Relaxed structures from a DFT study of Ge on P's site at the perfect screw dislocation in GaP (F-43m)

They can include metastable forms and reference structures, such as a clean host or a free molecule. Learned potentials proposed many of the starting structures, and made any amorphous part.

The defect in the dipole's cell (Ga288GeP287, net moment 1 μB), relaxed in r2SCAN:
576
Lattice="20.4179 -18.8984 1.9269 19.8643 18.8984 -1.9277 0 0 15.4207" pbc="T T T"
Ga 28.944 9.841 -0.936
P 13.31 8.98 -0.717
P 26.705 9.099 -0.726
Ga 13.306 6.622 -0.647
Ga 15.533 9.785 -0.574
Ga 24.449 13.035 -0.572
P 17.797 5.887 -0.483
P 24.486 5.941 -0.542
Ga 20.019 6.695 -0.468
P 20.008 9.056 -0.509
Ga 22.233 9.864 -0.546
P 15.531 12.146 -0.541
P 22.223 12.226 -0.487
Ga 17.75 12.955 -0.455
Ga 17.827 3.529 -0.343
P 17.728 15.315 -0.313
Ga 19.94 16.136 -0.284
Ga 39.148 0.385 0.024
P 19.867 18.491 -0.028
Ga 5.561 0.458 0.098
P 24.709 -3.515 0.373
Ga 13.577 -2.842 0.368
Ga 28.869 0.586 0.361
P 5.473 2.804 0.371
Ga 34.607 3.502 0.42
Ga 26.939 -2.707 0.46
P 32.381 2.704 0.601
Ga 7.699 3.552 0.609
Ga 11.349 -6.051 0.744
P 11.394 -3.733 0.663
P 7.7 5.923 0.712
P 29.221 -6.684 0.808
Ga 30.081 6.694 0.871
P 9.939 9.032 0.949
P 30.083 9.056 0.946
Ga 9.933 6.667 1.028
P 9.088 -6.697 1.074
Ga 31.444 -5.92 1.157
P 31.419 -3.535 1.242
P 27.827 6.015 1.173
Ga 12.181 9.773 1.167
Ga 25.588 9.887 1.24
P 12.238 2.677 1.294
Ga 27.83 3.686 1.262
P 14.44 5.854 1.324
P 25.589 12.253 1.31
Ga 16.665 6.655 1.422
Ga 23.366 6.726 1.393
P 16.657 9.016 1.371
P 23.36 9.089 1.366
Ga 18.881 9.823 1.42
Ga 14.404 12.932 1.371
P 4.553 -3.499 1.52
Ga 33.654 -2.807 1.515
Ga 6.765 -2.662 1.452
P 10.302 -0.552 1.504
P 25.634 2.793 1.519
Ga 14.455 3.492 1.469
P 21.143 5.918 1.468
P 18.87 12.184 1.467
Ga 21.09 12.993 1.464
P 18.951 2.741 1.62
Ga 21.166 3.557 1.603
P 21.057 15.352 1.616
P 33.537 -0.449 1.844
Ga 12.441 0.353 1.846
Ga 25.607 0.419 1.824
P 16.825 -0.434 1.947
P 23.42 -0.383 1.904
Ga 2.195 0.421 1.927
Ga 19.031 0.388 1.895
Ga 35.78 0.363 1.941
P 6.684 -0.324 2.006
P 19.222 -16.157 2.204
Ga 21.437 -15.338 2.218
P 21.339 -3.547 2.2
Ga 16.888 -2.791 2.188
Ga 23.554 -2.73 2.237
P 19.149 -6.713 2.349
P 14.674 -3.603 2.315
P 35.733 2.712 2.298
Ga 4.36 3.585 2.31
P 21.414 -12.978 2.351
Ga 16.945 -12.238 2.397
Ga 23.638 -12.174 2.424
P 16.935 -9.877 2.447
Ga 19.16 -9.074 2.398
Ga 14.684 -5.961 2.444
Ga 21.371 -5.905 2.353
P 14.718 -13.034 2.494
P 23.636 -9.81 2.452
P 25.866 -6.641 2.507
P 28.13 -3.485 2.521
Ga 10.196 -2.799 2.5
Ga 25.862 -9.004 2.58
P 8.825 2.883 2.623
Ga 12.459 -9.103 2.655
P 12.461 -6.748 2.669
Ga 28.106 -5.864 2.68
Ga 31.222 3.528 2.653
P 31.221 5.89 2.737
Ga 8.743 0.563 2.897
Ga 28.876 0.597 2.928
Ga 28.949 9.86 2.923
P 11.08 5.867 3.022
P 32.604 -6.77 3.078
Ga 7.962 -5.86 3.062
Ga 11.078 3.495 3.12
Ga 26.706 6.75 3.149
P 13.302 9.008 3.143
P 26.71 9.108 3.142
P 7.986 -3.483 3.221
Ga 30.343 -2.809 3.233
P 28.967 2.917 3.153
Ga 13.31 6.643 3.212
P 24.485 5.948 3.315
P 20.006 9.05 3.346
Ga 15.53 9.796 3.281
Ga 22.23 9.858 3.309
P 15.523 12.158 3.313
Ga 24.446 13.027 3.277
P 34.81 -3.604 3.423
Ga 24.504 3.586 3.436
P 17.791 5.876 3.372
Ga 20.014 6.688 3.386
P 22.222 12.219 3.366
Ga 17.745 12.963 3.402
Ga 3.406 -2.724 3.505
P 15.591 2.7 3.454
P 22.29 2.776 3.548
Ga 17.814 3.514 3.514
P 17.717 15.324 3.545
Ga 37.023 -2.793 3.554
Ga 19.93 16.141 3.576
P 3.264 -0.378 3.835
P 20.152 -0.407 3.842
P 36.969 -0.435 3.804
P 26.82 -0.324 3.754
Ga 15.632 0.355 3.817
Ga 22.343 0.421 3.812
P 19.85 18.497 3.841
P 13.385 -0.459 3.919
Ga 5.445 0.427 3.919
Ga 32.589 0.363 3.909
Ga 39.172 0.388 3.851
P 22.562 -16.124 4.123
P 18.01 -3.58 4.129
Ga 20.222 -2.761 4.1
Ga 18.092 -15.377 4.163
P 24.698 -3.5 4.225
Ga 13.526 -2.808 4.222
P 30.454 -0.557 4.246
P 5.485 2.797 4.227
P 18.068 -13.015 4.303
Ga 20.292 -12.206 4.288
P 20.283 -9.843 4.327
P 22.501 -6.673 4.305
Ga 18.032 -5.939 4.271
Ga 26.913 -2.668 4.296
Ga 34.598 3.5 4.288
P 24.758 -12.955 4.357
Ga 15.817 -9.104 4.392
Ga 22.509 -9.037 4.364
P 15.812 -6.745 4.357
Ga 24.728 -5.865 4.392
Ga 13.594 -12.256 4.468
Ga 26.984 -12.169 4.527
P 13.593 -9.901 4.535
P 26.984 -9.811 4.531
P 11.278 -3.506 4.499
P 32.381 2.687 4.465
Ga 7.689 3.671 4.505
Ga 11.299 -5.901 4.593
P 7.684 6 4.58
P 29.23 -6.704 4.667
Ga 30.07 6.686 4.726
Ga 29.221 -9.064 4.75
P 9.942 9.043 4.805
P 30.078 9.049 4.797
P 9.08 -6.67 4.936
Ga 9.938 6.68 4.882
Ga 31.492 -6.057 4.997
P 27.835 5.95 5.042
P 31.535 -3.737 5.075
Ga 12.18 9.783 5.05
Ga 25.577 9.894 5.096
P 12.226 2.629 5.179
Ga 27.831 3.585 5.15
P 14.435 5.834 5.177
P 16.656 9.012 5.222
P 23.355 9.085 5.222
P 25.573 12.251 5.17
Ga 14.405 12.925 5.24
Ga 6.784 -2.698 5.282
Ga 14.448 3.466 5.333
P 21.138 5.918 5.323
Ga 16.661 6.648 5.276
Ga 23.36 6.722 5.251
Ga 18.881 9.822 5.273
P 18.872 12.185 5.319
Ga 21.095 12.997 5.317
P 4.559 -3.513 5.369
Ga 33.717 -2.844 5.373
P 25.614 2.81 5.377
Ga 8.714 0.52 5.515
P 18.949 2.74 5.472
Ga 21.164 3.558 5.456
P 21.065 15.358 5.466
Ga 25.687 0.46 5.649
P 33.781 -0.487 5.705
P 16.821 -0.442 5.743
Ga 19.018 0.385 5.719
P 6.575 -0.373 5.794
P 23.476 -0.366 5.759
Ga 2.192 0.421 5.814
Ga 35.932 0.364 5.792
Ga 12.353 0.317 5.915
Ga 16.879 -2.795 6.029
P 19.227 -16.158 6.055
Ga 21.44 -15.342 6.069
P 14.667 -3.611 6.138
P 21.346 -3.54 6.062
Ga 23.561 -2.716 6.099
P 35.757 2.705 6.146
P 21.418 -12.982 6.205
P 19.152 -6.71 6.209
Ga 21.375 -5.901 6.211
Ga 4.357 3.584 6.151
Ga 16.943 -12.238 6.255
Ga 23.64 -12.176 6.279
P 16.936 -9.876 6.307
P 23.632 -9.816 6.306
Ga 19.161 -9.071 6.256
Ga 14.681 -5.969 6.285
P 28.089 -3.519 6.344
P 14.718 -13.036 6.36
Ga 25.861 -9.026 6.43
P 25.854 -6.664 6.356
P 8.82 2.759 6.412
Ga 12.453 -9.108 6.478
P 12.452 -6.749 6.465
Ga 28.086 -5.883 6.524
P 30.428 -0.571 6.546
Ga 31.178 3.507 6.516
Ga 10.195 -2.893 6.569
P 31.205 5.876 6.59
Ga 28.943 9.844 6.778
Ga 7.943 -5.872 6.93
Ga 30.338 -2.899 6.88
P 10.29 -0.569 6.91
Ga 11.039 3.495 6.949
P 11.066 5.861 6.871
P 32.598 -6.759 6.984
P 28.956 2.777 7.04
Ga 26.697 6.758 6.98
P 13.312 8.976 6.992
P 26.702 9.108 6.988
P 7.946 -3.51 7.108
Ga 13.307 6.619 7.063
Ga 15.534 9.783 7.137
Ga 24.448 13.035 7.14
P 17.798 5.886 7.228
P 24.481 5.946 7.171
Ga 20.019 6.694 7.244
P 20.008 9.056 7.202
Ga 22.233 9.864 7.165
P 15.53 12.145 7.17
P 22.223 12.226 7.224
P 34.811 -3.615 7.311
P 15.617 2.706 7.316
Ga 24.497 3.585 7.309
Ga 17.749 12.955 7.257
Ga 37.02 -2.797 7.424
Ga 3.417 -2.717 7.356
P 22.281 2.776 7.404
Ga 17.828 3.528 7.369
P 17.725 15.315 7.402
Ga 19.937 16.135 7.429
Ga 32.492 0.317 7.544
P 26.705 -0.379 7.646
Ga 22.326 0.419 7.644
P 3.342 -0.368 7.698
P 20.12 -0.403 7.689
P 36.967 -0.442 7.711
Ga 15.794 0.364 7.669
Ga 39.159 0.386 7.734
P 19.862 18.49 7.689
P 13.642 -0.486 7.756
Ga 5.56 0.458 7.81
Ga 28.836 0.533 7.91
P 22.558 -16.122 7.982
Ga 18.103 -15.37 8.018
P 17.993 -3.575 7.982
Ga 20.207 -2.758 7.952
Ga 20.295 -12.206 8.141
Ga 18.021 -5.936 8.126
P 24.7 -3.518 8.081
Ga 13.577 -2.841 8.079
P 5.473 2.804 8.082
Ga 34.583 3.47 8.124
P 18.074 -13.013 8.158
P 24.761 -12.954 8.215
P 20.285 -9.846 8.182
Ga 15.804 -9.102 8.248
Ga 22.509 -9.041 8.219
P 15.798 -6.739 8.213
P 22.5 -6.68 8.161
Ga 24.726 -5.877 8.246
Ga 26.924 -2.705 8.168
Ga 13.577 -12.25 8.324
P 32.362 2.631 8.284
Ga 7.699 3.552 8.319
Ga 26.981 -12.151 8.412
P 13.572 -9.882 8.389
P 26.985 -9.795 8.399
P 11.394 -3.732 8.374
P 7.7 5.922 8.421
P 29.223 -6.684 8.517
Ga 11.349 -6.05 8.455
Ga 29.227 -9.053 8.608
Ga 30.078 6.689 8.582
Ga 9.932 6.665 8.738
P 9.938 9.029 8.657
P 30.082 9.052 8.656
P 9.088 -6.695 8.786
Ga 31.444 -5.917 8.854
P 31.427 -3.528 8.936
P 27.824 6.009 8.879
Ga 12.179 9.772 8.872
P 12.238 2.677 9.005
Ga 27.831 3.679 8.956
P 14.44 5.854 9.036
Ga 25.588 9.888 8.955
P 25.589 12.254 9.023
Ga 16.665 6.654 9.133
Ga 23.365 6.728 9.107
P 16.657 9.016 9.082
P 23.359 9.09 9.078
Ga 18.88 9.822 9.131
Ga 14.399 12.928 9.082
P 4.552 -3.499 9.232
Ga 33.667 -2.812 9.225
Ga 6.765 -2.662 9.164
P 10.302 -0.551 9.214
P 25.63 2.795 9.227
Ga 14.455 3.492 9.18
P 21.143 5.918 9.18
P 18.868 12.183 9.179
Ga 21.089 12.993 9.175
P 18.952 2.74 9.333
Ga 21.166 3.557 9.318
P 21.056 15.351 9.328
P 33.543 -0.461 9.525
Ga 25.587 0.421 9.53
P 23.406 -0.382 9.617
Ga 2.191 0.419 9.642
Ga 12.442 0.353 9.557
Ga 19.031 0.387 9.611
Ga 35.777 0.358 9.633
P 16.826 -0.435 9.661
P 6.684 -0.324 9.717
P 19.225 -16.157 9.915
Ga 21.439 -15.338 9.929
P 21.335 -3.549 9.91
Ga 16.888 -2.791 9.9
Ga 23.548 -2.73 9.947
P 14.674 -3.604 10.026
P 35.726 2.705 10.005
Ga 4.358 3.583 10.021
P 21.415 -12.979 10.062
Ga 16.935 -12.25 10.106
Ga 23.637 -12.175 10.134
Ga 19.155 -9.079 10.108
P 19.145 -6.718 10.059
Ga 21.367 -5.908 10.063
P 14.707 -13.058 10.202
P 16.93 -9.886 10.157
P 23.634 -9.812 10.162
P 25.863 -6.646 10.216
Ga 14.684 -5.963 10.155
P 28.127 -3.494 10.218
Ga 10.196 -2.799 10.211
Ga 25.86 -9.007 10.29
P 8.824 2.883 10.334
Ga 31.217 3.497 10.344
Ga 12.457 -9.106 10.366
P 12.461 -6.75 10.38
Ga 28.103 -5.867 10.387
P 31.221 5.869 10.438
Ga 28.884 0.568 10.485
Ga 8.742 0.563 10.608
Ga 28.949 9.858 10.632
P 11.079 5.867 10.732
P 32.6 -6.772 10.778
Ga 7.962 -5.859 10.773
P 28.967 2.881 10.83
Ga 11.078 3.496 10.831
P 7.986 -3.483 10.932
Ga 30.344 -2.8 10.913
Ga 13.308 6.646 10.922
Ga 26.711 6.74 10.859
P 13.299 9.012 10.852
P 26.712 9.101 10.854
P 24.487 5.947 11.027
Ga 15.528 9.796 10.992
Ga 22.23 9.857 11.021
P 15.519 12.158 11.025
Ga 24.446 13.027 10.989
P 34.8 -3.61 11.141
Ga 24.51 3.586 11.145
P 17.79 5.876 11.083
Ga 20.013 6.688 11.098
P 20.005 9.049 11.057
P 22.222 12.219 11.077
Ga 17.741 12.962 11.113
Ga 3.404 -2.725 11.217
P 15.591 2.7 11.166
Ga 17.814 3.515 11.226
Ga 37.013 -2.796 11.269
P 22.294 2.776 11.262
P 17.711 15.324 11.257
Ga 19.926 16.14 11.287
P 26.839 -0.33 11.433
P 3.262 -0.379 11.548
P 36.941 -0.438 11.518
Ga 15.632 0.355 11.529
Ga 22.35 0.42 11.53
P 13.385 -0.459 11.63
P 20.156 -0.406 11.559
Ga 32.571 0.349 11.582
Ga 5.444 0.426 11.631
Ga 39.153 0.384 11.567
P 19.841 18.495 11.553
P 22.561 -16.125 11.834
P 18.011 -3.581 11.84
Ga 20.224 -2.762 11.812
P 30.44 -0.562 11.811
Ga 18.085 -15.381 11.871
P 24.696 -3.504 11.931
Ga 13.526 -2.809 11.933
P 5.485 2.796 11.938
P 18.064 -13.019 12.013
Ga 20.288 -12.209 11.997
P 20.28 -9.846 12.037
P 22.498 -6.677 12.014
Ga 18.032 -5.94 11.982
Ga 26.912 -2.673 11.99
Ga 34.588 3.494 11.995
P 24.757 -12.958 12.067
Ga 15.814 -9.108 12.101
Ga 22.506 -9.04 12.073
P 15.811 -6.748 12.067
Ga 24.724 -5.869 12.1
Ga 13.589 -12.266 12.174
Ga 26.982 -12.173 12.237
P 13.591 -9.909 12.243
P 26.981 -9.816 12.241
P 11.278 -3.507 12.209
P 32.375 2.676 12.171
Ga 7.688 3.67 12.216
Ga 11.299 -5.902 12.303
P 7.683 6 12.291
P 29.225 -6.713 12.374
Ga 30.075 6.677 12.427
Ga 29.218 -9.07 12.459
P 9.94 9.043 12.516
P 30.079 9.043 12.504
P 9.08 -6.672 12.646
Ga 9.937 6.681 12.593
Ga 31.486 -6.065 12.697
P 27.846 5.925 12.746
P 31.515 -3.753 12.769
Ga 27.849 3.55 12.848
Ga 12.177 9.787 12.761
Ga 25.579 9.89 12.806
P 12.225 2.629 12.89
P 14.433 5.837 12.887
P 16.655 9.013 12.932
P 23.355 9.084 12.933
P 25.574 12.248 12.88
Ga 6.784 -2.698 12.992
Ga 14.447 3.468 13.043
P 21.139 5.918 13.034
Ga 16.659 6.648 12.987
Ga 23.362 6.721 12.961
Ga 18.88 9.822 12.983
P 18.872 12.185 13.028
Ga 14.399 12.926 12.953
Ga 21.095 12.997 13.026
P 4.559 -3.513 13.08
Ga 33.689 -2.855 13.089
P 25.625 2.803 13.085
Ga 8.715 0.521 13.225
P 18.951 2.74 13.183
Ga 21.166 3.559 13.166
P 21.067 15.358 13.175
Ga 25.731 0.456 13.348
P 33.721 -0.495 13.428
Ga 19.019 0.385 13.432
P 6.576 -0.373 13.505
P 16.822 -0.442 13.455
P 23.507 -0.366 13.472
Ga 2.186 0.42 13.525
Ga 35.894 0.357 13.515
Ga 12.352 0.317 13.625
Ga 16.88 -2.795 13.739
P 19.218 -16.161 13.764
Ga 21.434 -15.347 13.779
P 14.668 -3.612 13.849
P 21.352 -3.539 13.773
Ga 23.569 -2.716 13.809
P 21.413 -12.987 13.915
P 19.153 -6.71 13.92
Ga 21.376 -5.9 13.922
P 35.747 2.705 13.858
Ga 4.356 3.583 13.861
Ga 16.94 -12.24 13.965
Ga 23.635 -12.182 13.989
P 16.935 -9.877 14.017
P 23.626 -9.823 14.016
Ga 19.16 -9.072 13.966
Ga 14.681 -5.97 13.995
P 28.068 -3.553 14.047
P 14.715 -13.04 14.069
Ga 25.854 -9.037 14.14
P 25.842 -6.679 14.065
P 8.82 2.759 14.123
Ga 12.453 -9.11 14.186
P 12.452 -6.751 14.174
Ga 28.071 -5.905 14.231
Ge 30.433 -0.578 14.219
Ga 31.19 3.517 14.227
Ga 10.195 -2.894 14.279
P 31.209 5.884 14.298
Ga 7.943 -5.873 14.64
Ga 30.312 -2.94 14.591
P 10.29 -0.57 14.62
P 11.066 5.862 14.582
P 32.591 -6.755 14.695
Ga 11.039 3.496 14.66
Ga 26.704 6.745 14.683
P 7.947 -3.511 14.818
P 28.97 2.783 14.77
P 34.801 -3.613 15.024
P 15.616 2.707 15.026
Ga 24.505 3.58 15.015
Ga 37.011 -2.798 15.136
Ga 3.418 -2.716 15.065
P 22.287 2.775 15.113
Ga 22.341 0.418 15.35
Ga 32.489 0.413 15.333
P 3.344 -0.367 15.406
P 20.13 -0.402 15.398
P 26.765 -0.375 15.363
P 36.949 -0.443 15.426
Ga 15.792 0.365 15.378
P 13.641 -0.486 15.466
P 22.555 -16.123 15.692
Ga 18.097 -15.374 15.727
P 17.996 -3.573 15.692
Ga 20.212 -2.757 15.661
Ga 18.023 -5.934 15.836
P 18.072 -13.014 15.868
P 24.759 -12.955 15.926
Ga 20.293 -12.207 15.851
P 20.285 -9.846 15.892
Ga 22.509 -9.04 15.929
P 15.799 -6.737 15.923
P 22.502 -6.679 15.872
Ga 13.581 -12.244 16.032
Ga 15.806 -9.099 15.957
Ga 24.729 -5.876 15.956
Ga 26.98 -12.152 16.123
P 13.573 -9.877 16.099
P 26.984 -9.797 16.11
Ga 29.226 -9.052 16.321
